Relaxed structures: P21/c Ca3WO6(10-1) on P42/mnm MnF2(100)

1 cell of Ca3WO6(10-1) on 3 of MnF2(100), with [010] along [01-1]; the film is strained by +3.6% and −0.5% in the plane and −1.0% along its normal. The learned potential PET-MAD placed the film on the substrate, for up to three pairs of terminations. DFT then relaxed up to 6 Å on each side of the interface, with the rest of the substrate held and the rest of the film rigid, and the same atoms of each slab alone.

The interface (21 Ca, 48 F, 24 Mn, 42 O and 7 W atoms), relaxed in r2SCAN+rVV10:
142
Lattice="3.2897 4.8354 0 -6.5793 4.8354 0 0 0 51.2" pbc="T T F"
F 0 1.47 6.607
F -3.29 6.305 6.607
F 0 6.305 6.607
Mn -1.645 2.418 7.556
Mn 1.645 2.418 7.556
Mn -1.645 7.253 7.556
F -3.29 3.366 8.504
F 0 3.366 8.504
F -3.29 8.201 8.504
F -4.935 5.784 9.025
F -1.645 5.784 9.025
F 1.645 5.784 9.025
Mn 0 0 9.973
Mn -3.29 4.835 9.973
Mn 0 4.835 9.973
F -4.935 3.887 10.921
F -1.645 3.887 10.921
F 1.645 3.887 10.921
F 0 1.47 11.443
F -3.29 6.305 11.443
F 0 6.305 11.443
Mn -1.645 2.418 12.391
Mn 1.645 2.418 12.391
Mn -1.645 7.253 12.391
F -3.29 3.366 13.339
F 0 3.366 13.339
F -3.29 8.201 13.339
F -4.935 5.784 13.861
F -1.645 5.784 13.861
F 1.645 5.784 13.861
Mn 0 0 14.809
Mn -3.29 4.835 14.809
Mn 0 4.835 14.809
F -4.935 3.887 15.757
F -1.645 3.887 15.757
F 1.645 3.887 15.757
F 0 1.47 16.278
F -3.29 6.305 16.278
F 0 6.305 16.278
Mn -1.645 2.418 17.226
Mn 1.645 2.418 17.226
Mn -1.645 7.253 17.226
F -3.29 3.366 18.174
F 0 3.366 18.174
F -3.29 8.201 18.174
F -4.935 5.784 18.696
F -1.645 5.784 18.696
F 1.645 5.784 18.696
Mn 0 0 19.644
Mn -3.29 4.835 19.644
Mn 0 4.835 19.644
F -4.935 3.892 20.584
F -1.648 3.877 20.561
F 1.652 3.898 20.6
F 0.014 1.479 21.11
F -3.289 6.311 21.14
F 0 6.302 21.126
Mn -1.636 2.421 22.041
Mn 1.634 2.454 22.083
Mn -1.627 7.296 22.058
F -0.039 3.46 22.939
F -3.249 3.437 22.974
F -3.272 8.214 23.032
F -4.969 5.827 23.543
F -1.601 5.826 23.522
F 1.698 5.842 23.581
Mn -3.268 4.993 24.383
Mn 0.067 4.884 24.454
Mn -3.276 9.589 24.566
F 1.412 3.527 25.268
F -4.673 3.9 25.377
F -1.703 3.989 25.505
O -0.181 6.08 26.178
O -0.198 0.582 26.389
O -2.956 6.208 26.468
Ca -1.491 2.23 26.979
Ca -4.776 5.011 27.31
W -1.486 5.476 27.322
Ca 1.963 3.783 27.412
O -0.287 4.038 27.762
O -2.736 4.187 28.103
O 1.206 1.945 28.798
O -1.192 6.454 28.827
O 1.774 5.654 29.103
O -2.626 9.05 29.152
Ca -2.976 3.058 30.01
Ca -0.071 4.458 29.992
W 0.175 0.996 30.069
Ca -2.988 7.1 30.266
O -0.877 2.462 30.82
O -2.347 5.053 31.2
O -4.947 6.506 31.197
O -3.371 9.506 31.622
O -1.019 7.382 31.878
O 0.184 4.924 32.159
Ca -4.59 4.838 32.678
Ca 1.829 3.309 32.784
W -1.46 5.725 32.785
Ca -1.623 1.782 32.889
O -3.107 6.531 33.406
O -1.9 4.07 33.695
O 0.449 1.946 33.943
O -0.538 6.322 34.354
O 2.083 4.752 34.599
O -5.1 4.386 34.9
Ca -0.058 4.27 35.418
W 0.199 0.88 35.514
Ca -3.089 3.296 35.518
Ca -2.834 7.161 35.612
O -1.083 2.206 36.132
O -4.978 6.684 36.428
O -2.36 5.109 36.681
O -3.343 9.485 37.084
O -0.991 7.361 37.34
O 0.212 4.904 37.621
Ca -4.562 4.817 38.14
Ca 1.857 3.288 38.246
W -1.432 5.705 38.247
Ca -1.595 1.762 38.351
O -3.079 6.51 38.868
O -1.872 4.049 39.157
O 0.477 1.925 39.405
O -0.449 6.311 39.774
O 2.097 4.705 40.029
O -5.076 4.38 40.354
Ca -0.015 4.248 40.821
W 0.193 0.862 40.999
Ca -3.129 3.278 40.994
Ca -3.051 7.33 41.034
O -1.081 2.21 41.571
O -2.125 5.223 41.808
O -5.036 6.642 41.936
O -3.409 9.333 42.434
O -0.728 7.436 43.075
O 0.252 5.027 43.391
W -1.552 5.707 43.449
Ca -1.594 2.039 43.825
Ca -4.815 4.904 43.817
Ca 1.665 3.211 43.891
O -3.025 6.684 44.02
O -2.057 4.3 44.472
O 0.402 1.582 44.608

The strained slab of P21/c Ca3WO6(10-1) alone (21 Ca, 42 O and 7 W atoms), relaxed in r2SCAN+rVV10:
70
Lattice="3.2897 4.8354 0 -6.5793 4.8354 0 0 0 32" pbc="T T F"
O 0.016 0.176 6.918
O -0.891 7.136 7.007
O 0.168 4.782 7.524
Ca 2.045 3.401 7.648
Ca -1.336 1.691 7.699
Ca -4.569 4.57 7.685
W -1.325 5.742 8.069
O -3.135 6.434 8.227
O -2.165 4.016 8.394
O 0.525 2.128 9.08
O 2.149 4.824 9.582
O -0.733 6.24 9.698
O -5.087 4.408 9.941
W 0.223 0.924 10.518
Ca -3.04 3.343 10.53
Ca 0.173 4.128 10.487
Ca -2.859 7.184 10.674
O -1.089 2.244 11.165
O -4.973 6.754 11.485
O -2.423 5.143 11.736
O -3.349 9.535 12.108
O -0.997 7.411 12.363
O 0.206 4.953 12.645
Ca -4.568 4.867 13.164
Ca 1.851 3.338 13.27
W -1.438 5.754 13.27
Ca -1.601 1.811 13.375
O -3.085 6.56 13.892
O -1.878 4.099 14.18
O 0.471 1.975 14.428
O -0.516 6.351 14.84
O 2.105 4.78 15.085
O -5.078 4.415 15.386
Ca -0.036 4.299 15.904
W 0.221 0.909 16
Ca -3.067 3.325 16.004
Ca -2.812 7.19 16.098
O -1.061 2.235 16.617
O -4.956 6.713 16.914
O -2.338 5.138 17.167
O -3.321 9.514 17.57
O -0.969 7.39 17.826
O 0.234 4.933 18.107
Ca -4.54 4.846 18.626
Ca 1.879 3.317 18.732
W -1.411 5.734 18.733
Ca -1.573 1.791 18.837
O -3.057 6.539 19.354
O -1.85 4.078 19.643
O 0.499 1.954 19.891
O -0.427 6.34 20.26
O 2.118 4.734 20.515
O -5.054 4.409 20.84
Ca 0.007 4.277 21.307
W 0.215 0.891 21.485
Ca -3.108 3.307 21.48
Ca -3.029 7.359 21.52
O -1.059 2.239 22.056
O -2.103 5.252 22.293
O -5.014 6.671 22.422
O -3.387 9.362 22.92
O -0.706 7.465 23.561
O 0.274 5.056 23.877
W -1.53 5.736 23.935
Ca -1.572 2.068 24.311
Ca -4.793 4.933 24.303
Ca 1.687 3.24 24.377
O -3.003 6.713 24.506
O -2.035 4.329 24.958
O 0.423 1.611 25.094

The interface (21 Ca, 48 F, 24 Mn, 42 O and 7 W atoms), relaxed in r2SCAN+rVV10:
142
Lattice="3.2897 4.8354 0 -6.5793 4.8354 0 0 0 51.84" pbc="T T F"
F 0 1.47 6.57
F -3.29 6.305 6.57
F 0 6.305 6.57
Mn -1.645 2.418 7.518
Mn 1.645 2.418 7.518
Mn -1.645 7.253 7.518
F -3.29 3.366 8.466
F 0 3.366 8.466
F -3.29 8.201 8.466
F -4.935 5.784 8.988
F -1.645 5.784 8.988
F 1.645 5.784 8.988
Mn 0 0 9.936
Mn -3.29 4.835 9.936
Mn 0 4.835 9.936
F -4.935 3.887 10.884
F -1.645 3.887 10.884
F 1.645 3.887 10.884
F 0 1.47 11.405
F -3.29 6.305 11.405
F 0 6.305 11.405
Mn -1.645 2.418 12.354
Mn 1.645 2.418 12.354
Mn -1.645 7.253 12.354
F -3.29 3.366 13.302
F 0 3.366 13.302
F -3.29 8.201 13.302
F -4.935 5.784 13.823
F -1.645 5.784 13.823
F 1.645 5.784 13.823
Mn 0 0 14.771
Mn -3.29 4.835 14.771
Mn 0 4.835 14.771
F -4.935 3.887 15.719
F -1.645 3.887 15.719
F 1.645 3.887 15.719
F 0 1.47 16.241
F -3.29 6.305 16.241
F 0 6.305 16.241
Mn -1.645 2.418 17.189
Mn 1.645 2.418 17.189
Mn -1.645 7.253 17.189
F -3.29 3.366 18.137
F 0 3.366 18.137
F -3.29 8.201 18.137
F -4.935 5.784 18.659
F -1.645 5.784 18.659
F 1.645 5.784 18.659
Mn 0 0 19.607
Mn -3.29 4.835 19.607
Mn 0 4.835 19.607
F -1.659 3.81 20.54
F -4.942 3.831 20.581
F 1.64 3.9 20.579
F 0.043 1.48 21.035
F -0.112 6.24 21.1
F -3.319 6.214 21.179
Mn -1.686 2.244 21.966
Mn 1.623 2.452 22.068
Mn -1.685 7.184 22.123
F -3.258 3.249 22.982
F -0.137 3.184 23.029
F -3.291 8.175 22.976
F 1.586 5.488 23.335
F -5.057 5.778 23.533
F -1.687 5.602 23.672
Mn -3.441 4.77 24.305
Mn 3.155 4.842 24.541
Mn -0.025 4.466 24.59
F -1.711 8.463 25.159
F 1.738 3.444 25.263
O 0.443 6.01 25.78
O -1.164 3.457 26.191
F -3.425 5.632 26.211
O -0.085 0.956 26.439
W -1.705 1.851 27.064
Ca -1.388 5.655 27.232
Ca 1.386 2.729 27.33
Ca -4.909 4.221 27.275
O -3.307 2.664 27.842
O 1.158 5.002 28.129
O -3.04 7.639 28.325
O -0.739 2.404 28.676
O -4.757 5.679 28.999
O -2.051 5.251 29.352
Ca -0.359 0.39 29.782
Ca -0.028 4.161 29.926
W -3.329 6.613 29.925
Ca -3.055 3.193 30.038
O 1.986 3.107 30.537
O -1.919 7.545 30.841
O 0.68 5.982 31.08
O -3.604 5.531 31.48
O -1.252 3.407 31.735
O -0.049 0.95 32.017
Ca -1.534 5.698 32.536
W -1.694 1.75 32.643
Ca -4.984 4.169 32.642
Ca 1.433 2.643 32.747
O -3.34 2.556 33.264
O 1.157 4.93 33.553
O -3.074 7.642 33.801
O -0.771 2.347 34.212
O -4.729 5.612 34.457
O -2.043 5.247 34.758
Ca -0.291 0.295 35.276
Ca -0.033 4.156 35.376
W -3.323 6.576 35.372
Ca -3.067 3.186 35.47
O 1.974 3.066 35.989
O -1.922 7.545 36.286
O 0.696 5.969 36.539
O -3.576 5.511 36.942
O -1.224 3.386 37.198
O -0.021 0.929 37.48
Ca -1.506 5.678 37.998
W -1.666 1.73 38.105
Ca -4.956 4.149 38.104
Ca 1.461 2.622 38.209
O -3.312 2.535 38.726
O 1.185 4.91 39.015
O -3.046 7.621 39.263
O -0.729 2.344 39.635
O -4.707 5.61 40.015
O -2.049 5.261 40.328
Ca -0.025 4.179 40.734
Ca -0.368 0.394 40.864
W -3.333 6.627 40.859
Ca -2.961 3.066 40.954
O 1.957 3.102 41.417
O -1.897 7.65 41.704
O 0.78 5.91 41.914
O -1.105 3.335 42.561
O -3.508 5.754 42.621
O -0.02 0.832 43.07
Ca -1.248 5.564 43.181
Ca -4.89 4.236 43.396
Ca 1.024 2.915 43.522
W -1.728 1.73 43.756
O -3.377 2.636 43.975
O 0.872 5.006 44.399
O -0.711 2.392 45.045

The strained slab of P21/c Ca3WO6(10-1) alone (21 Ca, 42 O and 7 W atoms), relaxed in r2SCAN+rVV10:
70
Lattice="3.2897 4.8354 0 -6.5793 4.8354 0 0 0 33.6" pbc="T T F"
O 0.378 5.372 7.128
O -1.202 2.746 7.78
O -0.257 0.268 8.222
W 1.396 6.026 8.423
Ca -1.352 4.843 8.642
Ca -2.007 8.354 8.764
Ca 0.918 2.183 8.997
O -0.314 6.919 9.11
O 0.756 4.414 9.614
O -3.398 6.846 9.554
O -1.117 1.84 10.269
O -5.012 4.94 10.462
O -2.286 4.652 10.754
Ca 2.628 4.679 11.21
Ca -3.253 2.525 11.313
W -3.574 5.96 11.313
Ca -0.309 3.573 11.44
O -4.861 7.324 11.845
O -2.202 6.977 12.164
O 0.397 5.406 12.536
O -3.866 4.965 12.906
O -1.514 2.841 13.162
O -0.311 0.383 13.443
Ca -1.796 5.132 13.962
W 1.334 6.019 14.069
Ca -1.956 8.438 14.068
Ca 1.171 2.076 14.173
O -0.312 6.824 14.69
O 0.895 4.364 14.979
O -3.336 7.075 15.227
O -1.033 1.78 15.638
O -4.991 5.045 15.883
O -2.306 4.68 16.184
Ca 2.737 4.564 16.702
Ca -0.295 3.59 16.802
W -3.585 6.009 16.798
Ca -3.329 2.62 16.896
O -4.868 7.335 17.416
O -2.184 6.978 17.712
O 0.434 5.403 17.965
O -3.838 4.944 18.368
O -1.486 2.82 18.624
O -0.283 0.362 18.905
Ca -1.768 5.111 19.424
W 1.362 5.999 19.531
Ca -1.928 8.418 19.53
Ca 1.199 2.056 19.635
O -0.284 6.804 20.152
O 0.923 4.343 20.441
O -3.308 7.054 20.689
O -0.991 1.777 21.061
O -4.969 5.044 21.441
O -2.311 4.694 21.753
Ca -0.287 3.612 22.16
Ca 2.66 4.663 22.29
W -3.596 6.06 22.285
Ca -3.223 2.5 22.38
O 1.695 2.536 22.843
O -2.159 7.084 23.13
O 0.517 5.344 23.34
O -1.367 2.768 23.987
O -3.77 5.188 24.047
O -0.282 0.265 24.496
Ca -1.51 4.997 24.607
Ca -1.862 8.505 24.822
Ca 0.762 2.348 24.948
W 1.299 5.998 25.182
O -0.35 6.905 25.401
O 0.61 4.44 25.825
O -0.973 1.825 26.471
